Relaxed surfaces of ThNi2Al3 (P6/mmm)

Miller indices refer to the conventional cell with roughly a = 5.3 Å, c = 4.0 Å. A slab's termination, or an adsorbate's site, needn't be the most stable one. Unless it was free, the lattice is the bulk crystal's, which may come from another functional.

A (10-10) slab (9 Al, 6 Ni and 3 Th atoms), relaxed in r2SCAN with the first 6 atoms held:
18
Lattice="4.0431 0 0 0 5.2963 0 0 0 27.8513" pbc="T T F"
Al 2.022 0 12.397
Th 0 2.648 12.397
Ni 0 0 13.926
Al 2.022 1.324 14.69
Al 2.022 3.972 14.69
Ni 0 2.648 15.455
Al 2.022 2.648 7.776
Th 0 0 7.978
Ni 0 2.648 9.392
Al 2.022 1.328 10.085
Al 2.022 3.968 10.085
Ni 0 0 10.876
Th 0 0 16.926
Al 2.022 2.648 17.02
Ni 0 2.648 18.767
Al 2.022 1.332 19.379
Al 2.022 3.964 19.379
Ni 0 0 19.473

A (11-21) slab (30 Al, 20 Ni and 10 Th atoms), relaxed in r2SCAN:
60
Lattice="6.6631 0 0 -0.6967 13.308 0 0 0 26.6963" pbc="T T F"
Al 0.009 12.664 8.087
Al 0.791 8.625 8.849
Al 1.176 1.927 8.874
Al 4.412 5.383 8.883
Al 4.096 12.063 8.851
Th 4.555 2.073 8.985
Th 4.088 8.684 8.977
Ni 2.701 0.06 9.093
Ni 2.211 6.664 9.136
Ni 6.037 10.634 9.057
Ni 6.445 4.048 9.151
Al 1.828 10.925 9.82
Al 2.218 4.205 9.856
Ni 4.149 10.688 11.037
Ni 2.534 1.934 11.082
Ni 4.501 4.033 11.106
Th -0.012 6.316 11.102
Ni 2.156 8.621 11.069
Al 0.215 2.939 11.173
Al 3.361 6.296 11.153
Al -0.148 9.638 11.158
Al 3.032 12.939 11.188
Th -0.341 12.99 11.246
Al 4.381 8.49 12.22
Al 4.743 1.823 12.261
Th 2.453 3.995 13.348
Al 5.785 3.995 13.348
Ni 4.55 6.189 13.317
Al 2.272 7.319 13.324
Ni 0.005 8.414 13.308
Th 2.105 10.649 13.348
Al 5.436 10.649 13.348
Al 2.634 0.671 13.372
Ni 0.357 1.801 13.379
Ni 4.205 12.884 13.388
Al 0.164 6.167 14.435
Al -0.171 12.809 14.476
Al 1.545 1.695 15.543
Al 4.692 5.052 15.523
Th 4.551 8.309 15.45
Al 1.178 8.36 15.509
Al 4.358 11.661 15.538
Th 4.919 1.675 15.595
Ni 0.406 3.957 15.59
Ni 2.373 6.057 15.614
Ni 2.054 12.677 15.627
Ni 0.061 10.61 15.659
Al 2.688 3.785 16.84
Al 2.382 10.374 16.876
Ni 5.125 3.942 17.546
Ni 2.695 1.326 17.56
Ni 2.205 7.93 17.603
Ni 4.836 10.664 17.639
Th 0.352 5.918 17.712
Th 0.122 12.614 17.719
Al 0.494 2.607 17.813
Al 3.73 6.064 17.822
Al 0.114 9.236 17.845
Al 3.419 12.674 17.847
Al 4.201 8.635 18.61

A (11-20) slab (15 Al, 10 Ni and 5 Th atoms), relaxed in r2SCAN:
30
Lattice="4.0431 0 0 0 9.1735 0 0 0 28.8607" pbc="T T F"
Al 2.022 6.973 7.903
Al 2.022 4.549 9.04
Ni 0 5.988 9.108
Th 0 9.08 9.217
Ni 0 3.252 9.537
Al 2.022 2.225 10.35
Al 2.022 6.853 10.477
Al 2.022 0 11.767
Ni 0 1.526 11.768
Th 0 4.614 11.815
Ni 0 7.703 11.827
Al 2.022 2.297 13.082
Al 2.022 6.883 13.105
Th 0 0.002 14.43
Ni 0 3.014 14.43
Al 2.022 4.58 14.43
Ni 0 6.134 14.43
Al 2.022 2.297 15.779
Al 2.022 6.883 15.756
Th 0 4.614 17.046
Ni 0 7.703 17.034
Al 2.022 0 17.094
Ni 0 1.526 17.092
Al 2.022 6.853 18.384
Al 2.022 2.225 18.51
Ni 0 3.252 19.324
Th 0 9.08 19.644
Al 2.022 4.549 19.821
Ni 0 5.988 19.753
Al 2.022 6.973 20.958

A (20-21) slab (36 Al, 24 Ni and 12 Th atoms), relaxed in r2SCAN:
72
Lattice="9.6662 0 0 -2.9019 10.1873 0 0 0 27.5888" pbc="T T F"
Th 6.651 10.158 8.076
Al 6.458 0.45 8.747
Al 0.991 2.93 8.737
Al -0.545 8.201 8.738
Al 5.873 3.059 8.82
Ni 3.361 3.709 8.821
Al 5.159 5.597 8.833
Al 4.284 8.112 8.767
Ni 1.829 8.785 8.82
Ni 8.171 2.175 9.237
Ni 6.656 7.558 9.228
Th 3.332 0.961 9.815
Th 1.907 6.034 9.799
Ni 6.763 4.668 10.501
Ni 5.325 9.782 10.464
Al -0.526 3.97 10.688
Al -1.261 6.531 10.701
Al 0.279 1.458 10.836
Al -1.899 9.098 10.842
Al 4.401 4.016 10.874
Al 2.927 9.086 10.859
Ni 1.908 3.392 11.109
Ni 0.494 8.306 11.118
Th 6.755 1.909 11.811
Th 5.305 7.033 11.824
Ni 0.491 5.643 12.349
Ni 1.915 0.546 12.515
Al 3.595 2.402 12.781
Al 2.888 4.957 12.813
Al 7.744 4.959 12.776
Al 2.154 7.495 12.809
Al 1.411 10.037 12.776
Al 6.269 10.046 12.794
Ni 5.31 4.247 13.163
Ni 3.85 9.377 13.162
Th 0.48 2.912 13.791
Th -0.97 7.963 13.798
Ni 5.326 1.497 14.427
Ni 3.866 6.627 14.425
Al 2.907 0.828 14.795
Al 7.764 0.837 14.812
Al 7.022 3.379 14.78
Al 1.432 5.915 14.813
Al 6.288 5.917 14.776
Al 5.581 8.473 14.808
Ni 0.497 0.14 15.073
Ni -0.981 5.231 15.24
Th 3.871 3.841 15.764
Th 2.42 8.965 15.778
Ni 8.682 2.569 16.47
Ni 7.268 7.483 16.479
Al 1.409 1.776 16.747
Al 6.248 1.789 16.73
Al 4.775 6.858 16.715
Al -0.769 9.417 16.753
Al 0.771 4.343 16.888
Al 0.036 6.904 16.901
Ni 3.851 1.092 17.125
Ni 2.413 6.206 17.087
Th 7.269 4.84 17.79
Th 5.844 9.913 17.774
Ni 2.52 3.317 18.361
Ni 1.005 8.699 18.352
Al 5.619 0.237 18.842
Ni 7.347 2.089 18.769
Al 4.892 2.762 18.822
Al 4.017 5.277 18.755
Ni 5.815 7.165 18.768
Al 3.303 7.816 18.769
Al 0.055 2.673 18.851
Al -1.482 7.944 18.852
Th 2.525 0.717 19.513
